Relaxed structures from a DFT study of these cases:
- MoO2Br2 adsorbed on amorphous Ta2O5 with 4.7 OH per nm²
- the reaction MoO2Br2 → MoO2Br* + Br* on amorphous Ta2O5 with 4.7 OH per nm²
- the reaction O-H* + MoO2Br2 → O-MoOBr2(OH)* on amorphous Ta2O5 with 4.7 OH per nm²
- the reaction O-H* + MoO2Br2 → O-MoO2Br* + HBr on amorphous Ta2O5 with 4.7 OH per nm²

They can include metastable forms and reference structures, such as a clean host or a free molecule. Learned potentials proposed many of the starting structures, and made any amorphous part.

A slab (BrH11MoO68Ta24), relaxed in r2SCAN+rVV10 with the first 49 atoms held:
105
Lattice="11.1278 0 0 -0.443 11.4116 0 0 0 30" pbc="T T F"
H 3.724 9.519 6
H 2.882 7.387 6.176
O 2.842 9.295 6.318
O 2.924 6.495 6.567
H 0.595 9.244 6.573
H 1.854 0.684 7.546
O 0.745 9.534 7.479
H 6.773 5.905 7.679
O 9.882 7.999 7.74
O 7.698 6.181 7.752
O 4.599 10.292 7.785
O 2.536 0.328 8.125
O 4.84 5.154 8.054
Ta 2.679 9.712 8.248
Ta 3.183 6.081 8.387
O 7.596 0.341 8.471
O 9.711 10.951 8.577
H 5.228 4.592 8.747
O 1.61 5.16 8.701
O 10.525 2.332 8.774
O 10.202 5.142 8.752
Ta 9.133 6.652 8.841
O 3.209 7.957 8.753
Ta 5.841 0.005 9.033
O 1.934 2.64 8.963
Ta 10.502 9.309 9.037
O 4.866 1.625 9.154
Ta 9.224 1.087 9.33
Ta 0.372 3.85 9.551
O 7.918 2.576 9.663
O 1.227 9.526 9.707
Ta 3.028 1.444 9.814
O 8.508 8.423 9.819
O 3.427 10.754 9.916
O -0.254 7.551 10.128
O 3.652 5.792 10.381
O 8.093 5.994 10.474
O 5.946 4.169 10.618
O 5.814 10.594 10.649
Ta 7.89 4.029 10.814
O 9.86 3.814 10.904
O 9.649 0.663 11.041
O 5.704 8.032 10.97
O 10.435 9.963 11.014
O 1.763 1.004 11.234
O 3.557 2.826 11.165
O 1.224 3.877 11.188
Ta 7.494 7.897 11.373
O 2.809 8.551 11.393
Ta 0.807 8.465 11.54
Ta 4.335 4.616 11.551
Ta 4.372 9.516 11.596
Ta 0.222 0.011 12.226
O 1.32 6.765 12.417
O -0.051 2.033 12.548
O 7.721 9.382 12.483
O 8.002 3.528 12.588
O 3.813 11.185 12.552
Ta 1.94 2.709 12.711
O 1.02 10.007 12.687
O 10.312 8.067 12.779
O 2.924 4.604 12.937
O 5.384 5.527 12.871
Ta 10.034 3.592 12.993
O 9.991 5.432 12.97
O 7.728 6.822 12.998
O 4.773 8.897 13.328
O 1.618 0.869 13.747
O 9.723 11.091 13.699
O 3.514 2.321 13.766
O 0.8 3.91 13.84
Ta 1.732 5.862 13.965
Ta 3.471 0.356 14.111
Ta 9.661 6.981 14.12
Ta 8.205 10.159 14.195
O 6.764 11.342 14.219
Ta 6.515 5.927 14.326
O 2.96 7.068 14.607
O 9.391 3.137 14.739
O 0.166 6.525 14.967
O 8.686 8.453 14.962
O 2.852 10.029 14.957
O 6.274 4.242 15.211
O 8.336 5.651 15.151
Ta 4.129 8.625 15.157
H 3.141 3.807 15.303
O 5.612 7.139 15.3
O 4.775 0.793 15.477
O 2.702 4.6 15.662
Ta 7.976 3.664 15.872
O 5.427 9.743 15.895
Ta 6.477 0.202 16.084
O 7.337 1.962 16.239
H 3.367 5.057 16.196
O 8.016 10.7 16.184
H 8.249 10.09 16.89
O 3.547 8.074 17.029
O 8.535 4.163 17.59
O 5.887 11.397 17.946
H 8.659 5.041 17.957
Br 5.111 5.341 18.443
H 5.856 10.575 18.462
Mo 4.383 7.662 18.579
O 5.698 8.713 18.845
O 3.298 7.842 19.853

A slab (BrH11MoO68Ta24), relaxed in r2SCAN+rVV10 with the first 49 atoms held:
105
Lattice="11.1278 0 0 -0.443 11.4116 0 0 0 30" pbc="T T F"
H 3.724 9.519 6
H 2.882 7.387 6.176
O 2.842 9.295 6.318
O 2.924 6.495 6.567
H 0.595 9.244 6.573
H 1.854 0.684 7.546
O 0.745 9.534 7.479
H 6.773 5.905 7.679
O 9.882 7.999 7.74
O 7.698 6.181 7.752
O 4.599 10.292 7.785
O 2.536 0.328 8.125
O 4.84 5.154 8.054
Ta 2.679 9.712 8.248
Ta 3.183 6.081 8.387
O 7.596 0.341 8.471
O 9.711 10.951 8.577
H 5.228 4.592 8.747
O 1.61 5.16 8.701
O 10.525 2.332 8.774
O 10.202 5.142 8.752
Ta 9.133 6.652 8.841
O 3.209 7.957 8.753
Ta 5.841 0.005 9.033
O 1.934 2.64 8.963
Ta 10.502 9.309 9.037
O 4.866 1.625 9.154
Ta 9.224 1.087 9.33
Ta 0.372 3.85 9.551
O 7.918 2.576 9.663
O 1.227 9.526 9.707
Ta 3.028 1.444 9.814
O 8.508 8.423 9.819
O 3.427 10.754 9.916
O -0.254 7.551 10.128
O 3.652 5.792 10.381
O 8.093 5.994 10.474
O 5.946 4.169 10.618
O 5.814 10.594 10.649
Ta 7.89 4.029 10.814
O 9.86 3.814 10.904
O 9.649 0.663 11.041
O 5.704 8.032 10.97
O 10.435 9.963 11.014
O 1.763 1.004 11.234
O 3.557 2.826 11.165
O 1.224 3.877 11.188
Ta 7.494 7.897 11.373
O 2.809 8.551 11.393
Ta 0.806 8.472 11.531
Ta 4.337 4.604 11.55
Ta 4.377 9.514 11.62
Ta 0.23 0.014 12.218
O 1.262 6.766 12.417
O 7.714 9.401 12.466
O 3.804 11.201 12.521
O -0.056 2.023 12.562
O 7.976 3.507 12.571
Ta 1.938 2.712 12.716
O 10.256 8.084 12.726
O 1.005 9.999 12.703
O 5.388 5.462 12.915
Ta 9.995 3.565 13.012
O 2.925 4.613 12.976
O 9.945 5.418 13.014
O 7.695 6.827 13.011
O 4.779 8.948 13.364
O 3.561 2.302 13.663
O 9.72 11.102 13.691
O 1.635 0.874 13.761
O 0.772 3.92 13.808
Ta 1.713 5.838 13.948
Ta 3.499 0.385 14.088
Ta 9.646 7.012 14.088
Ta 8.211 10.161 14.167
O 6.709 11.308 14.208
Ta 6.508 5.921 14.354
O 2.998 7.07 14.489
O 9.337 3.132 14.718
O 2.918 10.054 14.935
O 0.141 6.624 14.953
O 8.673 8.495 14.958
O 8.36 5.74 15.199
Ta 4.051 8.539 15.198
O 6.414 4.281 15.32
O 5.628 7.193 15.285
O 4.848 0.843 15.434
O 1.928 4.965 15.922
Ta 6.582 0.419 16.015
Ta 8.146 3.876 16.05
O 5.439 9.76 16.133
O 8.056 10.801 16.137
O 7.441 2.067 16.248
O 10.192 4.449 16.762
O 3.407 8.123 16.933
H 8.317 10.252 16.881
H 5.513 9.521 17.067
Mo 0.692 4.985 17.185
H 2.648 7.705 17.35
O 6.435 0.063 17.92
O 7.858 4.272 17.887
O 0.661 6.523 17.888
H 6.738 0.729 18.543
H 8.523 4.535 18.525
Br 1.416 3.468 18.9

A slab (BrH11MoO68Ta24), relaxed in r2SCAN+rVV10 with the first 49 atoms held:
105
Lattice="11.1278 0 0 -0.443 11.4116 0 0 0 30" pbc="T T F"
H 3.724 9.519 6
H 2.882 7.387 6.176
O 2.842 9.295 6.318
O 2.924 6.495 6.567
H 0.595 9.244 6.573
H 1.854 0.684 7.546
O 0.745 9.534 7.479
H 6.773 5.905 7.679
O 9.882 7.999 7.74
O 7.698 6.181 7.752
O 4.599 10.291 7.785
O 2.536 0.328 8.125
O 4.84 5.154 8.054
Ta 2.679 9.712 8.248
Ta 3.183 6.081 8.387
O 7.596 0.341 8.471
O 9.711 10.951 8.577
H 5.228 4.593 8.747
O 1.61 5.16 8.701
O 10.525 2.332 8.774
O 10.202 5.142 8.752
Ta 9.133 6.652 8.841
O 3.209 7.957 8.753
Ta 5.841 0.005 9.033
O 1.934 2.64 8.963
Ta 10.502 9.309 9.037
O 4.866 1.625 9.154
Ta 9.224 1.087 9.33
Ta 0.371 3.85 9.551
O 7.918 2.576 9.663
O 1.227 9.525 9.707
Ta 3.028 1.444 9.814
O 8.508 8.423 9.819
O 3.427 10.754 9.916
O -0.254 7.551 10.129
O 3.652 5.793 10.381
O 8.093 5.995 10.474
O 5.946 4.169 10.618
O 5.814 10.594 10.649
Ta 7.89 4.029 10.814
O 9.86 3.814 10.904
O 9.649 0.663 11.041
O 5.704 8.032 10.97
O 10.435 9.963 11.014
O 1.763 1.004 11.234
O 3.557 2.826 11.165
O 1.224 3.877 11.188
Ta 7.494 7.897 11.373
O 2.809 8.551 11.393
Ta 0.812 8.462 11.532
Ta 4.332 4.608 11.552
Ta 4.38 9.514 11.626
Ta 0.229 0.009 12.217
O 1.258 6.749 12.377
O -0.055 2.029 12.548
O 7.72 9.401 12.466
O 3.773 11.201 12.516
O 8.005 3.519 12.586
Ta 1.949 2.708 12.716
O 10.265 8.092 12.737
O 1.011 10.004 12.703
O 5.388 5.475 12.905
Ta 10.041 3.598 12.968
O 2.923 4.603 12.957
O 9.979 5.441 12.967
O 7.707 6.83 13.001
O 4.803 8.985 13.367
O 3.556 2.285 13.672
O 9.713 11.103 13.69
O 1.611 0.879 13.764
O 0.777 3.921 13.813
Ta 1.711 5.848 13.944
Ta 3.463 0.362 14.086
Ta 9.659 7.009 14.089
Ta 8.211 10.153 14.171
O 6.707 11.299 14.208
Ta 6.495 5.944 14.347
O 2.994 7.136 14.377
O 9.399 3.169 14.742
O 0.162 6.612 14.928
O 8.681 8.484 14.962
O 2.883 10.051 14.974
O 8.365 5.68 15.128
Ta 4.018 8.536 15.189
O 5.643 7.242 15.252
O 4.817 0.808 15.425
O 6.306 4.356 15.388
O 2.268 4.99 15.775
Ta 8.078 3.787 15.911
Ta 6.534 0.36 16.014
O 5.425 9.761 16.14
O 8.044 10.796 16.139
O 7.344 2.052 16.234
O 3.488 8.021 16.909
H 8.333 10.27 16.889
H 5.509 9.478 17.06
Mo 1.945 4.579 17.47
H 3.226 7.325 17.532
O 8.719 4.208 17.599
O 0.259 4.457 17.749
H 9.676 4.347 17.804
O 6.412 0.067 17.927
Br 3.028 2.487 17.987
O 2.573 5.836 18.435
H 6.762 0.701 18.557

A slab (Br2H12MoO68Ta24), relaxed in r2SCAN+rVV10 with the first 49 atoms held:
107
Lattice="11.1278 0 0 -0.443 11.4116 0 0 0 30" pbc="T T F"
H 3.724 9.519 6
H 2.882 7.387 6.176
O 2.842 9.295 6.318
O 2.924 6.495 6.567
H 0.595 9.244 6.573
H 1.854 0.684 7.546
O 0.745 9.534 7.479
H 6.773 5.905 7.679
O 9.882 7.999 7.74
O 7.698 6.181 7.752
O 4.599 10.292 7.785
O 2.536 0.328 8.125
O 4.84 5.154 8.054
Ta 2.679 9.712 8.248
Ta 3.183 6.081 8.387
O 7.596 0.341 8.471
O 9.711 10.951 8.577
H 5.228 4.592 8.747
O 1.61 5.16 8.701
O 10.525 2.332 8.774
O 10.202 5.142 8.752
Ta 9.133 6.652 8.841
O 3.209 7.957 8.753
Ta 5.841 0.005 9.033
O 1.934 2.64 8.963
Ta 10.502 9.309 9.037
O 4.866 1.625 9.154
Ta 9.224 1.087 9.33
Ta 0.372 3.85 9.551
O 7.918 2.576 9.663
O 1.227 9.526 9.707
Ta 3.028 1.444 9.814
O 8.508 8.423 9.819
O 3.427 10.754 9.916
O -0.254 7.551 10.128
O 3.652 5.792 10.381
O 8.093 5.994 10.474
O 5.946 4.169 10.618
O 5.814 10.594 10.649
Ta 7.89 4.029 10.814
O 9.86 3.814 10.904
O 9.649 0.663 11.041
O 5.704 8.032 10.97
O 10.435 9.963 11.014
O 1.763 1.004 11.234
O 3.557 2.826 11.165
O 1.224 3.877 11.188
Ta 7.494 7.897 11.373
O 2.809 8.551 11.393
Ta 0.811 8.473 11.524
Ta 4.336 4.605 11.553
Ta 4.377 9.518 11.624
Ta 0.229 0.01 12.221
O 1.272 6.749 12.368
O 7.724 9.394 12.469
O 3.792 11.204 12.535
O -0.056 2.022 12.552
O 7.977 3.524 12.575
Ta 1.938 2.704 12.712
O 10.272 8.078 12.732
O 1.007 9.996 12.704
O 5.401 5.442 12.923
Ta 10.005 3.565 12.998
O 2.93 4.605 12.975
O 9.97 5.418 13.014
O 7.713 6.824 13.011
O 4.781 8.951 13.363
O 3.536 2.308 13.707
O 9.717 11.101 13.692
O 1.624 0.867 13.751
O 0.774 3.916 13.803
Ta 1.698 5.855 13.922
Ta 3.483 0.374 14.107
Ta 9.67 7.007 14.096
Ta 8.216 10.149 14.176
O 6.704 11.275 14.212
Ta 6.527 5.914 14.352
O 2.995 7.075 14.459
O 9.335 3.097 14.696
O 0.188 6.634 14.932
O 8.69 8.481 14.964
O 2.91 10.046 14.954
O 8.387 5.713 15.19
Ta 4.046 8.53 15.197
O 5.643 7.196 15.258
O 4.848 0.827 15.431
O 6.413 4.296 15.366
H 2.645 4.03 15.729
O 2.112 4.83 15.867
Ta 6.577 0.397 16.02
Ta 8.16 3.844 16.022
O 5.424 9.748 16.147
O 8.055 10.789 16.142
O 7.427 2.052 16.217
O 10.374 4.388 16.625
O 3.434 8.054 16.921
H 8.341 10.269 16.896
H 5.503 9.499 17.078
H 2.807 7.454 17.337
Mo 0.784 4.552 17.39
Br 2.176 2.426 17.499
O 1.057 6.152 17.841
O 6.434 0.063 17.923
O 8.095 4.197 17.869
H 8.806 4.236 18.524
H 6.732 0.718 18.559
Br -0.046 3.852 19.63

A slab (Br2H12MoO68Ta24), relaxed in r2SCAN+rVV10 with the first 49 atoms held:
107
Lattice="11.1278 0 0 -0.443 11.4116 0 0 0 30" pbc="T T F"
H 3.724 9.519 6
H 2.882 7.387 6.176
O 2.842 9.295 6.318
O 2.924 6.495 6.567
H 0.595 9.244 6.573
H 1.854 0.684 7.546
O 0.745 9.534 7.479
H 6.773 5.905 7.679
O 9.882 7.999 7.74
O 7.698 6.181 7.752
O 4.599 10.292 7.785
O 2.536 0.328 8.125
O 4.84 5.154 8.054
Ta 2.679 9.712 8.248
Ta 3.183 6.081 8.387
O 7.596 0.341 8.471
O 9.711 10.951 8.577
H 5.228 4.592 8.747
O 1.61 5.16 8.701
O 10.525 2.332 8.774
O 10.202 5.142 8.752
Ta 9.133 6.652 8.841
O 3.209 7.957 8.753
Ta 5.841 0.005 9.033
O 1.934 2.64 8.963
Ta 10.502 9.309 9.037
O 4.866 1.625 9.154
Ta 9.224 1.087 9.33
Ta 0.372 3.85 9.551
O 7.918 2.576 9.663
O 1.227 9.526 9.707
Ta 3.028 1.444 9.814
O 8.508 8.423 9.819
O 3.427 10.754 9.916
O -0.254 7.551 10.128
O 3.652 5.792 10.381
O 8.093 5.994 10.474
O 5.946 4.169 10.618
O 5.814 10.594 10.649
Ta 7.89 4.029 10.814
O 9.86 3.814 10.904
O 9.649 0.663 11.041
O 5.704 8.032 10.97
O 10.435 9.963 11.014
O 1.763 1.004 11.234
O 3.557 2.826 11.165
O 1.224 3.877 11.188
Ta 7.494 7.897 11.373
O 2.809 8.551 11.393
Ta 4.338 4.61 11.545
Ta 0.805 8.469 11.54
Ta 4.373 9.516 11.566
Ta 0.221 0.006 12.237
O 1.332 6.765 12.438
O 7.675 9.4 12.486
O 3.824 11.2 12.524
O -0.059 2.027 12.607
O 7.97 3.51 12.57
Ta 1.922 2.724 12.721
O 1.027 9.998 12.692
O 5.407 5.523 12.844
O 10.317 8.047 12.769
Ta 9.966 3.575 13.048
O 2.934 4.628 12.962
O 9.938 5.414 13.031
O 7.741 6.839 13.017
O 4.799 8.913 13.286
O 1.669 0.859 13.746
O 9.721 10.999 13.668
O 3.529 2.349 13.757
O 0.789 3.942 13.838
Ta 1.733 5.86 13.979
Ta 3.546 0.406 14.087
Ta 9.652 7.013 14.145
O 7.4 0.268 14.174
Ta 8.133 10.19 14.191
Ta 6.543 5.862 14.31
O 2.908 7.217 14.643
O 9.259 3.179 14.746
O 0.175 6.506 14.97
O 8.729 8.519 14.98
O 3.066 10.108 15.032
O 6.434 4.152 15.105
Ta 4.165 8.557 15.1
O 8.356 5.741 15.22
O 4.986 0.87 15.332
O 5.577 7.054 15.267
O 6.088 9.653 15.393
H 3.116 3.913 15.48
O 2.712 4.771 15.676
Ta 6.697 0.465 15.993
Ta 8.07 3.864 16.121
H 6.431 9.158 16.15
O 8.2 10.946 16.154
O 7.448 2.11 16.548
H 2.26 4.749 16.561
H 8.499 10.426 16.905
O 4.197 8.567 17.044
O 9.747 4.162 17.158
H 4.528 7.813 17.544
O 5.723 11.101 17.635
O 1.287 4.974 17.849
H 5.175 10.315 17.776
Br 6.956 4.978 18.142
Br 10.215 7.533 18.132
Mo 10.764 5.188 18.259
O 10.585 4.662 19.841
